Relaxed structures: Pmmn Cu3Ge(100) on Fm-3m HfN(100)

3 cells of Cu3Ge(100) on 7 of HfN(100), with [011] along [01-3]; the film is strained by +4.7% and −3.7% in the plane and −0.3% along its normal. The learned potential PET-MAD placed the film on the substrate, for up to three pairs of terminations. DFT then relaxed up to 6 Å on each side of the interface, with the rest of the substrate held and the rest of the film rigid, and the same atoms of each slab alone.

The interface (54 Cu, 18 Ge, 42 Hf and 42 N atoms), relaxed in r2SCAN+rVV10:
156
Lattice="3.192 6.3839 0 -9.5759 3.192 0 0 0 38.4" pbc="T T F"
N -9.569 3.192 6.928
N -6.377 3.192 6.928
N -3.185 3.192 6.928
N 0.007 3.192 6.928
N -6.377 6.384 6.928
N -3.185 6.384 6.928
N 0.007 6.384 6.928
Hf -4.783 1.596 7.129
Hf -1.591 1.596 7.129
Hf -7.975 4.788 7.129
Hf -4.783 4.788 7.129
Hf -1.591 4.788 7.129
Hf 1.601 4.788 7.129
Hf -4.783 7.98 7.129
N -4.784 1.595 9.267
N -1.592 1.595 9.267
Hf -9.574 3.191 9.289
Hf -6.382 3.191 9.289
Hf -3.19 3.191 9.289
Hf 0.002 3.191 9.289
N -7.976 4.787 9.267
N -4.784 4.787 9.267
N -1.592 4.787 9.267
N 1.6 4.787 9.267
Hf -6.382 6.383 9.289
Hf -3.19 6.383 9.289
Hf 0.002 6.383 9.289
N -4.784 7.979 9.267
N 0 0 11.54
Hf -4.788 1.596 11.54
Hf -1.596 1.596 11.54
N -6.384 3.192 11.54
N -3.192 3.192 11.54
N 0 3.192 11.54
Hf -7.98 4.788 11.54
Hf -4.788 4.788 11.54
Hf -1.596 4.788 11.54
Hf 1.596 4.788 11.54
N -6.384 6.384 11.54
N -3.192 6.384 11.54
N 0 6.384 11.54
Hf -4.788 7.98 11.54
N -1.596 1.595 13.756
Hf -6.383 3.193 13.829
Hf -3.197 3.19 13.838
Hf 0.001 3.196 13.835
N -7.982 4.786 13.759
N -4.789 4.79 13.761
N -1.598 4.791 13.754
N 1.595 4.791 13.758
Hf -6.389 6.383 13.83
Hf -3.191 6.387 13.839
Hf -0.001 6.384 13.832
Hf 3.19 6.382 13.839
N -4.79 7.98 13.755
N -1.598 7.979 13.757
N -0.002 0.003 16.148
Hf -4.791 1.603 16.055
Hf -1.602 1.596 16.061
N -0.006 3.188 16.149
Hf -7.979 4.792 16.059
Hf -4.799 4.784 16.061
Hf -1.594 4.79 16.059
Hf 1.593 4.781 16.056
N -3.197 6.383 16.145
Hf -4.79 7.984 16.064
N -6.39 3.187 16.159
N -3.193 3.198 16.155
N -6.384 6.389 16.16
N -0.003 6.385 16.166
N -1.597 1.615 18.201
N -8.008 4.797 18.211
N -4.778 4.787 18.218
N -1.599 4.78 18.2
N 1.599 4.785 18.225
N -4.794 7.984 18.205
N -1.606 7.977 18.225
Hf -3.197 3.167 18.449
Hf -3.198 6.4 18.42
Hf 3.18 6.383 18.431
Hf -6.399 3.22 18.531
Hf -0.013 3.224 18.458
Hf -6.382 6.356 18.51
Hf 0.006 6.384 18.522
Cu -3.531 1.332 21.049
Cu -8.362 2.863 21.04
Cu -1.714 3.122 21.006
Cu -4.076 3.904 21.046
Ge -6.516 4.741 21.01
Ge -2.267 5.794 21.044
Cu -4.619 6.654 21.03
Ge 1.949 6.797 21.025
Cu -5.964 2.094 21.085
Cu 0.645 2.331 21.071
Cu 0.092 4.92 21.073
Cu -7.045 7.344 21.055
Ge -4.464 2.46 23.144
Cu -2.635 4.341 23.149
Cu -5.057 5.109 23.096
Cu 1.59 5.372 23.126
Cu -7.471 5.849 23.148
Cu -3.2 6.965 23.148
Ge -5.546 7.786 23.126
Cu 0.255 0.823 23.165
Cu -2.106 1.653 23.151
Cu -6.915 3.266 23.178
Ge -0.227 3.523 23.179
Cu -0.797 6.206 23.16
Cu -3.545 1.287 25.238
Cu -5.948 2.067 25.22
Cu 0.704 2.332 25.236
Cu -8.344 2.871 25.243
Cu -1.702 3.147 25.232
Cu -4.099 3.955 25.219
Cu 0.17 5.01 25.235
Cu -4.616 6.595 25.222
Cu -7.024 7.39 25.206
Ge -1.2 0.469 25.252
Ge -6.513 4.737 25.252
Ge -2.261 5.799 25.25
Cu 0.271 0.862 27.334
Cu -2.111 1.653 27.318
Ge -4.46 2.477 27.29
Cu -6.902 3.257 27.32
Ge -0.204 3.541 27.29
Cu -2.646 4.321 27.32
Cu -5.049 5.118 27.334
Cu 1.61 5.385 27.32
Cu -7.431 5.909 27.318
Cu -0.793 6.182 27.334
Cu -3.175 6.973 27.318
Ge -5.524 7.797 27.29
Cu -5.909 2.094 29.349
Cu -1.653 3.158 29.349
Cu -6.973 7.414 29.349
Ge -1.217 0.461 29.405
Cu -3.561 1.32 29.361
Cu 0.695 2.384 29.361
Cu -8.342 2.836 29.372
Cu -4.086 3.9 29.372
Ge -6.536 4.717 29.405
Cu 0.17 4.964 29.372
Ge -2.281 5.781 29.405
Cu -4.625 6.64 29.361
Cu 0.322 0.891 31.393
Cu -2.09 1.717 31.407
Cu -6.839 3.245 31.418
Cu -2.583 4.309 31.418
Cu -4.998 5.147 31.393
Cu 1.673 5.373 31.418
Cu -7.41 5.973 31.407
Cu -0.742 6.211 31.393
Cu -3.154 7.037 31.407
Ge -4.444 2.489 31.561
Ge -0.188 3.553 31.561
Ge -5.508 7.809 31.561

The strained slab of Pmmn Cu3Ge(100) alone (54 Cu and 18 Ge atoms), relaxed in r2SCAN+rVV10:
72
Lattice="3.192 6.3839 0 -9.5759 3.192 0 0 0 24" pbc="T T F"
Ge -1.268 0.458 6.661
Ge -6.589 4.715 6.661
Ge -2.333 5.779 6.661
Cu -3.622 1.23 6.799
Cu -6.019 2.044 6.798
Cu 0.631 2.291 6.8
Cu -8.434 2.883 6.81
Cu -1.764 3.115 6.798
Cu -4.18 3.947 6.811
Cu 0.077 5.012 6.81
Cu -4.687 6.548 6.799
Cu -7.084 7.366 6.799
Ge -4.47 2.464 8.82
Ge -0.214 3.529 8.821
Ge -5.535 7.784 8.82
Cu 0.244 0.855 8.885
Cu -2.131 1.615 8.857
Cu -6.913 3.297 8.856
Cu -2.659 4.363 8.856
Cu -5.078 5.113 8.885
Cu 1.597 5.427 8.856
Cu -7.454 5.868 8.858
Cu -0.821 6.178 8.884
Cu -3.197 6.933 8.859
Cu -3.566 1.276 10.945
Cu -5.975 2.066 10.919
Cu 0.689 2.338 10.945
Cu -8.358 2.874 10.939
Cu -1.719 3.131 10.919
Cu -4.102 3.938 10.939
Cu 0.154 5.003 10.939
Cu -4.63 6.595 10.945
Cu -7.039 7.386 10.918
Ge -1.21 0.47 10.965
Ge -6.53 4.726 10.965
Ge -2.274 5.791 10.965
Cu 0.247 0.852 13.048
Cu -2.134 1.643 13.032
Ge -4.483 2.467 13.004
Cu -6.926 3.247 13.034
Ge -0.227 3.531 13.004
Cu -2.67 4.311 13.034
Cu -5.073 5.108 13.048
Cu 1.586 5.375 13.034
Cu -7.454 5.899 13.032
Cu -0.817 6.172 13.048
Cu -3.198 6.963 13.032
Ge -5.547 7.787 13.004
Ge -1.24 0.451 15.119
Cu -3.584 1.31 15.075
Cu -5.933 2.084 15.063
Cu 0.672 2.374 15.075
Cu -8.366 2.826 15.085
Cu -1.677 3.148 15.063
Cu -4.11 3.89 15.085
Ge -6.56 4.707 15.119
Cu 0.146 4.954 15.085
Ge -2.304 5.771 15.119
Cu -4.648 6.629 15.075
Cu -6.997 7.404 15.063
Cu 0.298 0.881 17.107
Cu -2.114 1.707 17.12
Cu -6.862 3.235 17.132
Cu -2.606 4.299 17.132
Cu -5.022 5.137 17.107
Cu 1.65 5.363 17.132
Cu -7.434 5.963 17.12
Cu -0.766 6.201 17.107
Cu -3.178 7.027 17.12
Ge -4.468 2.478 17.275
Ge -0.212 3.542 17.275
Ge -5.532 7.798 17.275
